Relaxed structures: Fm-3m Li3Sb(100) on Pnma Ca2Ge(100)

2 cells of Li3Sb(100) on 1 of Ca2Ge(100), with [011] along [010]; the film is strained by +4.5% and −2.5% in the plane and −0.6% along its normal. The learned potential PET-MAD placed the film on the substrate, for up to three pairs of terminations. DFT then relaxed up to 6 Å on each side of the interface, with the rest of the substrate held and the rest of the film rigid, and the same atoms of each slab alone.

The interface (24 Ca, 12 Ge, 42 Li and 14 Sb atoms), relaxed in r2SCAN+rVV10:
92
Lattice="4.8228 0 0 0 8.9986 0 0 0 60.48" pbc="T T F"
Ca 1.204 7.314 7.656
Ca 1.201 3.648 8.13
Ge 3.615 5.561 8.752
Ge 1.206 0.964 9.224
Ca 3.618 8.479 9.85
Ca 3.62 2.901 10.736
Ca 1.208 6.122 11.103
Ca 1.205 0.69 12.191
Ge 3.617 8.071 12.844
Ge 1.206 3.572 12.897
Ca 3.617 5.186 13.599
Ca 3.617 1.605 14.634
Ca 1.206 7.394 14.915
Ca 1.206 3.813 15.949
Ge 1.206 0.927 16.705
Ge 3.617 5.427 16.651
Ca 3.617 8.312 17.407
Ca 3.617 2.895 18.441
Ca 1.206 6.104 18.722
Ca 1.206 0.687 19.757
Ge 1.206 3.572 20.512
Ge 3.617 8.071 20.459
Ca 3.617 5.186 21.215
Ca 3.617 1.605 22.249
Ca 1.206 7.394 22.53
Ca 1.206 3.813 23.565
Ge 1.213 0.942 24.234
Ge 3.617 5.427 24.267
Ca 3.625 8.297 24.92
Ca 3.62 2.998 26.115
Ca 1.2 6.061 26.489
Ca 1.213 0.63 27.183
Ge 3.652 7.997 27.928
Ge 1.212 3.463 28.26
Ca 3.61 5.272 29.352
Ca 3.589 1.454 29.705
Li 1.31 7.757 29.714
Li 1.262 3.472 30.78
Sb 3.346 7.915 32.013
Sb 3.707 3.466 32.171
Li 0.885 0.88 32.296
Li 0.75 5.932 32.276
Li 3.398 1.146 33.713
Li 3.33 5.721 33.748
Li 1.244 3.428 33.752
Li 1.154 7.907 33.891
Li 3.716 3.428 35.309
Sb 1.047 1.177 35.37
Sb 1.024 5.668 35.388
Li 3.599 7.935 35.379
Li 3.506 1.176 37.024
Li 1.095 3.426 36.997
Li 3.506 5.675 37.024
Li 1.095 7.925 36.997
Li 1.095 1.176 38.632
Sb 3.507 3.425 38.633
Li 1.095 5.675 38.632
Sb 3.507 7.924 38.633
Li 3.506 1.176 40.24
Li 3.506 5.675 40.24
Li 1.095 3.425 40.267
Li 1.095 7.925 40.267
Sb 1.096 1.175 41.876
Li 3.506 3.425 41.875
Sb 1.096 5.675 41.876
Li 3.506 7.925 41.875
Li 3.506 1.176 43.51
Li 1.095 3.426 43.484
Li 3.506 5.675 43.51
Li 1.095 7.925 43.484
Li 1.095 1.176 45.119
Sb 3.507 3.425 45.119
Li 1.095 5.675 45.119
Sb 3.507 7.924 45.119
Li 3.506 1.176 46.727
Li 3.506 5.675 46.727
Li 1.095 3.425 46.754
Li 1.095 7.925 46.754
Sb 1.095 1.176 48.318
Li 3.503 3.424 48.346
Sb 1.095 5.676 48.318
Li 3.503 7.923 48.346
Li 1.094 3.427 49.889
Li 1.094 7.926 49.889
Li 3.51 1.179 49.986
Li 3.51 5.678 49.986
Li 1.094 1.176 51.265
Li 1.094 5.675 51.265
Sb 3.517 3.43 51.636
Sb 3.517 7.929 51.636
Li 1.11 3.426 52.976
Li 1.11 7.926 52.976

The strained slab of Fm-3m Li3Sb(100) alone (42 Li and 14 Sb atoms), relaxed in r2SCAN+rVV10:
56
Lattice="4.8228 0 0 0 8.9986 0 0 0 35.84" pbc="T T F"
Li 3.533 0.419 6.722
Li 3.533 6.593 6.817
Sb 1.123 7.997 7.142
Li 1.119 1.847 7.599
Li 1.119 5.124 7.658
Sb 3.528 3.452 8.09
Li 3.522 1.174 9.69
Li 3.523 5.617 9.796
Li 1.113 7.926 9.819
Li 1.11 3.424 9.864
Li 3.521 3.363 11.439
Sb 1.111 1.136 11.491
Sb 1.111 5.704 11.489
Li 3.529 7.922 11.755
Li 3.522 1.163 13.132
Li 1.11 3.413 13.105
Li 3.522 5.662 13.132
Li 1.11 7.912 13.105
Li 1.11 1.163 14.74
Sb 3.523 3.412 14.74
Li 1.11 5.662 14.74
Sb 3.523 7.912 14.74
Li 3.522 1.163 16.348
Li 3.522 5.663 16.348
Li 1.111 3.413 16.375
Li 1.111 7.912 16.375
Sb 1.111 1.163 17.983
Li 3.522 3.413 17.983
Sb 1.111 5.662 17.983
Li 3.522 7.912 17.983
Li 3.522 1.163 19.618
Li 1.11 3.413 19.591
Li 3.522 5.662 19.618
Li 1.11 7.912 19.591
Li 1.11 1.163 21.226
Sb 3.523 3.412 21.226
Li 1.11 5.662 21.226
Sb 3.523 7.912 21.226
Li 3.522 1.163 22.834
Li 3.522 5.663 22.834
Li 1.111 3.413 22.861
Li 1.111 7.912 22.861
Sb 1.111 1.163 24.425
Sb 1.111 5.663 24.425
Li 3.519 3.411 24.453
Li 3.519 7.91 24.453
Li 1.109 3.414 25.996
Li 1.109 7.913 25.996
Li 3.525 1.166 26.093
Li 3.525 5.665 26.093
Li 1.11 1.163 27.372
Li 1.11 5.662 27.372
Sb 3.532 3.417 27.744
Sb 3.532 7.916 27.744
Li 1.126 3.413 29.084
Li 1.126 7.913 29.084
